Relaxed structures: Fd-3m LaPt2(110) on Fd-3m YPt2(110)

1 cell of LaPt2(110) on 1 of YPt2(110), with [1-10] along [1-10]; the film is strained by −2.2% and −2.2% in the plane and +2.6% along its normal. The learned potential PET-MAD placed the film on the substrate, for up to three pairs of terminations. DFT then relaxed up to 6 Å on each side of the interface, with the rest of the substrate held and the rest of the film rigid, and the same atoms of each slab alone.

The interface (10 La, 40 Pt and 10 Y atoms), relaxed in r2SCAN+rVV10:
60
Lattice="5.3971 0 0 0 7.6326 0 0 0 40.32" pbc="T T F"
Y 2.7 3.676 7.27
Y 0.004 5.869 7.268
Pt 4.052 0.95 7.6
Pt 1.351 0.961 7.6
Pt 5.393 3.143 8.207
Pt 2.696 6.404 8.211
Pt 1.355 4.763 9.89
Pt 4.054 4.778 9.888
Y 0.008 0.009 9.982
Y 2.706 1.896 9.982
Pt 5.395 2.851 11.161
Pt 2.699 6.691 11.161
Pt 1.349 0.954 12.53
Pt 4.048 0.954 12.53
Y 2.699 3.816 12.53
Y 0 5.724 12.53
Pt 0 2.862 13.879
Pt 2.699 6.679 13.879
Y 2.709 1.912 15.215
Pt 1.376 4.751 15.202
Pt 4.074 4.789 15.201
Y 0.01 7.627 15.216
Pt 5.396 2.896 16.576
Pt 2.698 6.644 16.575
Pt 4.056 0.948 17.849
Pt 1.357 0.958 17.849
Y 2.703 3.815 17.885
Y 0.004 5.724 17.887
Pt 0.002 2.873 19.263
Pt 2.701 6.664 19.262
La 2.703 1.915 20.621
Pt 1.351 4.768 20.602
Pt 4.05 4.769 20.602
La 0.004 7.622 20.623
Pt 0.003 2.874 22.057
Pt 2.701 6.661 22.057
Pt 1.349 0.95 23.443
Pt 4.048 0.953 23.442
La 2.699 3.792 23.41
La 0 5.742 23.409
Pt 5.396 2.857 24.851
Pt 2.7 6.679 24.851
La 2.698 1.929 26.22
Pt 1.355 4.764 26.215
Pt 4.049 4.77 26.217
La 0.005 7.603 26.218
Pt 0.001 2.862 27.634
Pt 2.699 6.671 27.637
Pt 1.349 0.952 28.991
Pt 4.05 0.952 28.99
La 2.696 3.704 29.133
La 5.393 5.83 29.13
Pt 0.001 2.809 30.388
Pt 2.698 6.722 30.378
Pt 1.35 4.773 31.718
Pt 4.047 4.772 31.718
La 2.698 2.175 32.646
La 5.396 7.378 32.635
Pt 0 2.694 33.032
Pt 2.701 6.865 33.02

The strained slab of Fd-3m LaPt2(110) alone (10 La and 20 Pt atoms), relaxed in r2SCAN+rVV10:
30
Lattice="5.3971 0 0 0 7.6326 0 0 0 25.92" pbc="T T F"
La 2.705 2.146 6.629
La 0.002 7.405 6.642
Pt 1.358 4.765 7.225
Pt 4.054 4.77 7.224
Pt 0.007 2.543 7.882
Pt 2.703 6.995 7.878
Pt 4.056 0.947 9.6
Pt 1.356 0.953 9.6
La 2.706 3.713 9.725
La 0.006 5.814 9.723
Pt 0.004 2.835 11.073
Pt 2.704 6.695 11.069
La 2.7 1.927 12.479
Pt 1.357 4.762 12.474
Pt 4.051 4.768 12.476
La 0.007 7.601 12.477
Pt 0.003 2.86 13.893
Pt 2.701 6.669 13.896
Pt 1.351 0.95 15.25
Pt 4.052 0.95 15.249
La 2.698 3.702 15.392
La 5.395 5.828 15.389
Pt 0.003 2.807 16.647
Pt 2.701 6.72 16.637
Pt 1.352 4.771 17.977
Pt 4.049 4.769 17.977
La 2.7 2.173 18.905
La 0.002 7.376 18.894
Pt 0.002 2.692 19.291
Pt 2.703 6.863 19.279

The interface (10 La, 40 Pt and 10 Y atoms), relaxed in r2SCAN+rVV10:
60
Lattice="5.3971 0 0 0 7.6326 0 0 0 40.32" pbc="T T F"
Pt 2.7 7.082 6.686
Y 2.7 1.998 7.724
Y 0.003 7.428 7.676
Pt 1.338 4.702 8.097
Pt 4.061 4.707 8.098
Pt 5.395 2.526 8.796
Pt 2.697 6.668 9.248
Pt 1.348 0.966 10.53
Pt 4.051 0.961 10.533
Y 2.702 3.785 10.535
Y 0.003 5.72 10.557
Pt 0.001 2.923 11.747
Pt 2.697 6.707 11.887
Y 0 0 13.171
Y 2.699 1.908 13.171
Pt 1.349 4.77 13.171
Pt 4.048 4.77 13.171
Pt 5.394 2.836 14.456
Pt 2.695 6.646 14.547
Pt 4.088 0.921 15.837
Pt 1.389 0.983 15.836
Y 2.71 3.816 15.844
Y 0.012 5.724 15.841
Pt 5.394 2.857 17.171
Pt 2.695 6.717 17.228
Y 2.705 1.907 18.506
Pt 1.352 4.769 18.49
Pt 4.05 4.774 18.491
Y 0.006 7.632 18.51
Pt 0.003 2.832 19.873
Pt 2.702 6.695 19.904
Pt 1.347 0.949 21.241
Pt 4.046 0.954 21.241
La 2.699 3.797 21.25
La 0 5.73 21.252
Pt 0.001 2.853 22.686
Pt 2.7 6.676 22.68
La 2.701 1.933 24.046
La 0.002 7.612 24.041
Pt 1.35 4.771 24.087
Pt 4.051 4.774 24.086
Pt 5.395 2.867 25.487
Pt 2.699 6.695 25.463
Pt 1.354 0.97 26.86
Pt 4.048 0.964 26.862
La 2.697 3.805 26.864
La 0.004 5.764 26.862
Pt 0 2.871 28.278
Pt 2.698 6.695 28.282
La 2.699 1.929 29.645
Pt 1.357 4.779 29.712
Pt 4.042 4.779 29.71
La 5.394 7.462 29.739
Pt 0.003 2.852 30.997
Pt 2.699 6.306 31.524
Pt 1.366 0.886 32.26
Pt 4.029 0.892 32.259
La 2.691 3.604 32.791
La 5.389 6.04 33.034
Pt 5.392 3.176 33.618

The strained slab of Fd-3m LaPt2(110) alone (10 La and 20 Pt atoms), relaxed in r2SCAN+rVV10:
30
Lattice="5.3971 0 0 0 7.6326 0 0 0 26.88" pbc="T T F"
Pt 5.396 3.187 6.717
La 5.396 5.989 7.304
La 2.697 3.589 7.646
Pt 1.357 0.87 8.005
Pt 4.038 0.872 8.005
Pt 2.698 6.322 8.817
Pt 0 2.773 9.361
Pt 1.361 4.731 10.586
Pt 4.037 4.732 10.585
La 0 7.449 10.568
La 2.699 1.887 10.659
Pt 2.7 6.69 11.965
Pt 5.396 2.897 12.083
Pt 4.048 0.946 13.417
Pt 1.354 0.951 13.415
La 2.697 3.787 13.419
La 0.004 5.745 13.417
Pt 0 2.853 14.833
Pt 2.698 6.677 14.837
La 2.699 1.91 16.2
Pt 1.357 4.761 16.266
Pt 4.042 4.761 16.265
La 5.394 7.444 16.293
Pt 0.003 2.833 17.552
Pt 2.699 6.288 18.079
Pt 1.366 0.868 18.814
Pt 4.029 0.874 18.814
La 2.691 3.586 19.346
La 5.389 6.022 19.588
Pt 5.392 3.158 20.172

The interface (10 La, 40 Pt and 10 Y atoms), relaxed in r2SCAN+rVV10:
60
Lattice="5.3971 0 0 0 7.6326 0 0 0 40.32" pbc="T T F"
Pt 5.391 2.519 7.093
Pt 2.693 7.035 7.099
Y 2.693 2.052 8.016
Y 5.394 7.498 8.021
Pt 1.345 4.776 8.362
Pt 4.043 4.769 8.362
Pt 0.001 2.881 9.673
Pt 2.699 6.658 9.678
Pt 1.353 0.957 10.973
Pt 4.052 0.952 10.975
Y 2.7 3.793 10.957
Y 0 5.747 10.959
Pt 0 2.862 12.308
Pt 2.699 6.679 12.308
Y 0 0 13.657
Y 2.699 1.908 13.657
Pt 1.349 4.77 13.657
Pt 4.048 4.77 13.657
Pt 0 2.865 14.984
Pt 2.698 6.675 14.984
Pt 1.333 0.942 16.319
Pt 4.031 0.966 16.319
Y 2.691 3.817 16.325
Y 5.389 5.722 16.325
Pt 5.396 2.839 17.683
Pt 2.699 6.701 17.684
Y 2.695 1.908 18.993
Pt 1.34 4.775 18.973
Pt 4.039 4.764 18.974
Y 5.393 7.63 18.993
Pt 5.395 2.834 20.371
Pt 2.696 6.704 20.372
Pt 1.35 0.954 21.732
Pt 4.049 0.951 21.731
La 2.696 3.801 21.737
La 5.395 5.735 21.737
Pt 5.395 2.861 23.164
Pt 2.697 6.677 23.166
La 2.698 1.933 24.539
La 0 7.6 24.538
Pt 1.349 4.768 24.571
Pt 4.048 4.769 24.571
Pt 0 2.864 25.954
Pt 2.698 6.673 25.958
Pt 4.053 0.949 27.366
Pt 1.349 0.955 27.369
La 2.702 3.788 27.369
La 5.395 5.747 27.371
Pt 0.002 2.878 28.776
Pt 2.701 6.659 28.773
La 2.704 2.003 30.133
La 0.008 7.532 30.133
Pt 1.357 4.765 30.242
Pt 4.054 4.776 30.242
Pt 0 3.185 31.968
Pt 2.701 6.362 31.965
Pt 4.057 0.949 32.627
Pt 1.357 0.961 32.627
La 2.699 3.593 33.211
La 0.005 5.965 33.223

The strained slab of Fd-3m LaPt2(110) alone (10 La and 20 Pt atoms), relaxed in r2SCAN+rVV10:
30
Lattice="5.3971 0 0 0 7.6326 0 0 0 26.88" pbc="T T F"
La 0.002 6.266 6.779
Pt 2.7 6.708 7.305
Pt 0.002 3.403 7.494
La 2.7 4 8.409
Pt 1.342 1.043 8.604
Pt 4.053 1.045 8.605
Pt 2.699 6.718 10.002
Pt 0.001 2.852 10.08
La 0 7.421 11.049
La 2.699 1.912 11.356
Pt 1.361 4.746 11.423
Pt 4.037 4.746 11.423
Pt 0.001 2.857 12.777
Pt 2.698 6.666 12.781
Pt 1.35 0.948 14.191
Pt 4.053 0.942 14.189
La 2.703 3.781 14.192
La 5.396 5.74 14.194
Pt 0.003 2.872 15.599
Pt 2.701 6.652 15.596
La 2.705 1.996 16.956
La 0.009 7.525 16.955
Pt 1.358 4.758 17.065
Pt 4.055 4.769 17.065
Pt 0.001 3.178 18.79
Pt 2.701 6.356 18.788
Pt 4.058 0.942 19.45
Pt 1.358 0.954 19.45
La 2.7 3.586 20.034
La 0.006 5.958 20.046
